Relaxed point defects in GaCo5Mn4 (R-3m)

Each is one defect in a periodic cell, named by the atoms that it adds and removes. Nearby atoms may have rearranged, and its site needn't be the most stable one. Unless it was free, the lattice is the bulk crystal's, which may come from another functional.

One Mn vacancy (Co40Ga8Mn31, net moment 0.1 μB), relaxed in r2SCAN:
79
Lattice="4.0444 -7.0051 0 -12.1331 7.0051 0 -20.2218 11.6751 -16.5059" pbc="T T T"
Ga -20.222 11.674 -16.496
Co -20.222 9.341 -15.699
Co -26.29 12.841 -15.699
Co -22.243 12.841 -15.699
Co -28.311 16.344 -15.695
Mn -16.178 7.003 -14.811
Mn -22.243 10.507 -14.811
Mn -18.201 10.507 -14.811
Mn -24.266 14.009 -14.82
Co -18.196 8.174 -14.038
Co -24.266 11.67 -14.038
Co -20.222 11.674 -13.987
Co -26.292 15.179 -14.038
Mn -20.222 9.323 -13.212
Mn -16.178 9.339 -13.184
Mn -26.275 12.85 -13.212
Mn -22.258 12.85 -13.212
Co -16.178 6.963 -12.36
Co -22.209 10.527 -12.36
Co -18.235 10.527 -12.36
Co -24.266 14.009 -12.374
Mn -12.133 4.661 -11.555
Mn -18.193 8.176 -11.555
Mn -14.162 8.176 -11.555
Co -20.222 11.674 -11.528
Co -14.182 5.821 -10.747
Co -16.178 9.339 -10.705
Co -20.222 9.37 -10.747
Co -22.217 12.826 -10.747
Mn -16.178 6.956 -9.909
Mn -22.202 10.531 -9.909
Mn -18.241 10.531 -9.909
Mn -24.266 14.009 -9.944
Co -12.133 4.681 -9.056
Co -18.21 8.166 -9.056
Co -14.145 8.166 -9.056
Ga -14.198 5.812 -8.273
Ga -16.178 9.339 -8.267
Ga -20.222 9.388 -8.273
Ga -22.202 12.817 -8.273
Co -12.133 7.004 -7.46
Co -10.147 3.481 -7.436
Co -16.178 7.046 -7.436
Co -18.164 10.486 -7.436
Mn -6.073 1.163 -6.558
Mn -12.133 4.676 -6.558
Mn -14.15 8.168 -6.558
Mn -20.222 11.674 -6.635
Co -8.089 2.335 -5.804
Co -14.156 5.836 -5.804
Co -10.111 5.836 -5.804
Co -16.178 9.339 -5.781
Mn -12.133 7.004 -4.952
Mn -4.044 -0.004 -4.949
Mn -10.108 3.503 -4.949
Mn -6.07 3.503 -4.949
Co -6.067 1.167 -4.128
Co -12.133 4.669 -4.128
Co -8.089 4.669 -4.145
Co -14.155 8.172 -4.128
Mn -8.089 2.336 -3.315
Mn -14.157 5.836 -3.315
Mn -10.109 5.836 -3.315
Mn -16.178 9.339 -3.308
Co -4.044 0 -2.469
Co -10.112 3.501 -2.469
Co -6.066 3.501 -2.469
Co -12.133 7.004 -2.469
Mn -6.068 1.166 -1.692
Mn -12.133 4.671 -1.692
Mn -8.089 4.669 -1.696
Mn -14.154 8.171 -1.692
Co -2.021 -1.168 -0.809
Co -8.089 2.333 -0.809
Co -4.044 2.334 -0.811
Co -10.112 5.837 -0.809
Ga -4.044 -0.003 -0.002
Ga -10.109 3.503 -0.002
Ga -6.069 3.503 -0.002

One Co vacancy (Co39Ga8Mn32, net moment 1 μB), relaxed in r2SCAN:
79
Lattice="4.0444 -7.0051 0 -12.1331 7.0051 0 -20.2218 11.6751 -16.5059" pbc="T T T"
Co -20.222 9.341 -15.702
Co -26.289 12.842 -15.702
Co -22.243 12.842 -15.702
Co -28.311 16.345 -15.703
Mn -16.177 7.005 -14.818
Mn -22.244 10.507 -14.818
Mn -18.199 10.507 -14.818
Mn -24.266 14.01 -14.821
Co -18.198 8.173 -14.042
Co -24.266 11.674 -14.042
Co -20.222 11.675 -14.036
Co -26.29 15.178 -14.042
Mn -14.155 5.838 -13.201
Mn -20.222 9.34 -13.201
Mn -16.177 9.34 -13.195
Mn -22.244 12.843 -13.201
Co -16.177 7.005 -12.373
Co -22.244 10.508 -12.373
Co -18.2 10.508 -12.373
Co -24.266 14.01 -12.384
Mn -18.195 8.175 -11.561
Mn -24.266 11.67 -11.561
Mn -26.293 15.18 -11.561
Mn -20.222 11.675 -11.545
Co -14.132 5.851 -10.727
Co -20.222 9.313 -10.727
Co -16.177 9.34 -10.716
Co -22.268 12.856 -10.727
Mn -16.177 6.966 -9.922
Mn -22.21 10.527 -9.922
Mn -18.234 10.527 -9.922
Mn -24.266 14.01 -9.935
Co -12.133 4.68 -9.06
Co -18.208 8.168 -9.06
Co -14.147 8.168 -9.06
Ga -14.203 5.81 -8.278
Ga -16.177 9.34 -8.275
Ga -20.222 9.396 -8.278
Ga -22.196 12.815 -8.278
Co -12.133 7.005 -7.467
Co -10.148 3.481 -7.443
Co -16.177 7.047 -7.443
Co -18.163 10.486 -7.443
Mn -6.072 1.164 -6.566
Mn -12.133 4.677 -6.566
Mn -14.15 8.169 -6.566
Mn -20.222 11.675 -6.633
Co -8.089 2.335 -5.811
Co -14.155 5.837 -5.811
Co -10.111 5.837 -5.811
Co -16.177 9.34 -5.788
Mn -10.108 3.504 -4.955
Mn -16.177 7.002 -4.955
Mn -12.133 7.005 -4.958
Mn -18.202 10.509 -4.955
Co -6.067 1.167 -4.133
Co -12.133 4.67 -4.133
Co -8.089 4.67 -4.147
Co -14.155 8.172 -4.133
Mn -8.089 2.337 -3.32
Mn -14.157 5.837 -3.32
Mn -10.109 5.837 -3.32
Mn -16.177 9.34 -3.313
Co -4.044 0.001 -2.474
Co -10.112 3.502 -2.474
Co -6.066 3.502 -2.474
Co -12.133 7.005 -2.474
Mn -6.068 1.167 -1.696
Mn -12.133 4.672 -1.696
Mn -8.089 4.67 -1.703
Mn -14.154 8.172 -1.696
Co -2.023 -1.168 -0.812
Co -8.089 2.336 -0.812
Co -4.044 2.335 -0.813
Co -10.11 5.837 -0.812
Ga -4.044 0 -0.005
Ga -10.111 3.503 -0.005
Ga -6.067 3.503 -0.005
Ga -12.133 7.005 -0.003

One Ga vacancy (Co40Ga7Mn32, net moment 1.7 μB), relaxed in r2SCAN:
79
Lattice="4.0444 -7.0051 0 -12.1331 7.0051 0 -20.2218 11.6751 -16.5059" pbc="T T T"
Ga -22.194 8.199 -16.478
Ga -18.251 8.199 -16.478
Ga -24.267 11.664 -16.486
Co -20.222 11.637 -16.398
Co -26.337 12.813 -15.71
Co -22.196 12.813 -15.71
Co -28.311 16.321 -15.701
Mn -20.222 7.032 -14.846
Mn -16.178 7.012 -14.815
Mn -22.226 10.465 -14.843
Mn -18.218 10.465 -14.843
Co -16.178 4.679 -14.078
Co -18.18 8.145 -14.033
Co -24.267 11.664 -14.046
Co -26.309 15.15 -14.033
Mn -14.151 5.822 -13.195
Mn -20.222 9.327 -13.212
Mn -16.178 9.335 -13.192
Mn -22.249 12.827 -13.195
Co -16.178 6.992 -12.37
Co -22.241 10.497 -12.386
Co -18.203 10.497 -12.386
Co -24.267 13.999 -12.386
Mn -12.133 4.66 -11.562
Mn -18.2 8.162 -11.555
Mn -14.155 8.162 -11.555
Mn -20.222 11.666 -11.557
Co -14.154 5.827 -10.714
Co -20.222 9.331 -10.721
Co -16.178 9.332 -10.715
Co -22.246 12.832 -10.714
Mn -16.178 6.996 -9.933
Mn -22.244 10.5 -9.939
Mn -18.201 10.5 -9.939
Mn -24.267 14.001 -9.938
Co -12.133 4.662 -9.052
Co -18.201 8.166 -9.055
Co -14.155 8.166 -9.055
Co -20.222 11.667 -9.054
Ga -8.089 2.328 -8.246
Ga -14.155 5.831 -8.244
Ga -10.112 5.831 -8.244
Ga -16.178 9.333 -8.245
Co -10.113 3.498 -7.437
Co -16.178 7 -7.437
Co -12.133 6.998 -7.437
Co -18.198 10.503 -7.437
Mn -6.07 1.164 -6.553
Mn -8.089 4.665 -6.552
Mn -14.153 8.169 -6.553
Mn -12.133 4.667 -6.543
Co -8.089 2.332 -5.772
Co -14.157 5.835 -5.772
Co -10.11 5.835 -5.772
Co -16.178 9.336 -5.774
Mn -4.045 -0.004 -4.936
Mn -10.113 3.501 -4.928
Mn -6.065 3.501 -4.928
Mn -12.133 7 -4.927
Co -6.066 1.165 -4.115
Co -12.133 4.671 -4.093
Co -8.089 4.668 -4.11
Co -14.156 8.17 -4.115
Mn 0 -4.667 -3.293
Mn -2.019 -1.17 -3.288
Mn -8.089 2.333 -3.286
Mn -10.115 5.835 -3.288
Co -4.045 -0.005 -2.458
Co -2.018 -3.5 -2.433
Co -10.116 3.505 -2.433
Co -12.133 6.997 -2.405
Mn -10.106 1.174 -1.694
Mn -6.072 1.174 -1.694
Mn -8.089 4.659 -1.668
Mn 0 -2.325 -1.6
Co -6.061 -1.128 -0.807
Co -2.029 -1.128 -0.807
Co -8.089 2.306 -0.78
Co -4.045 2.288 -0.806
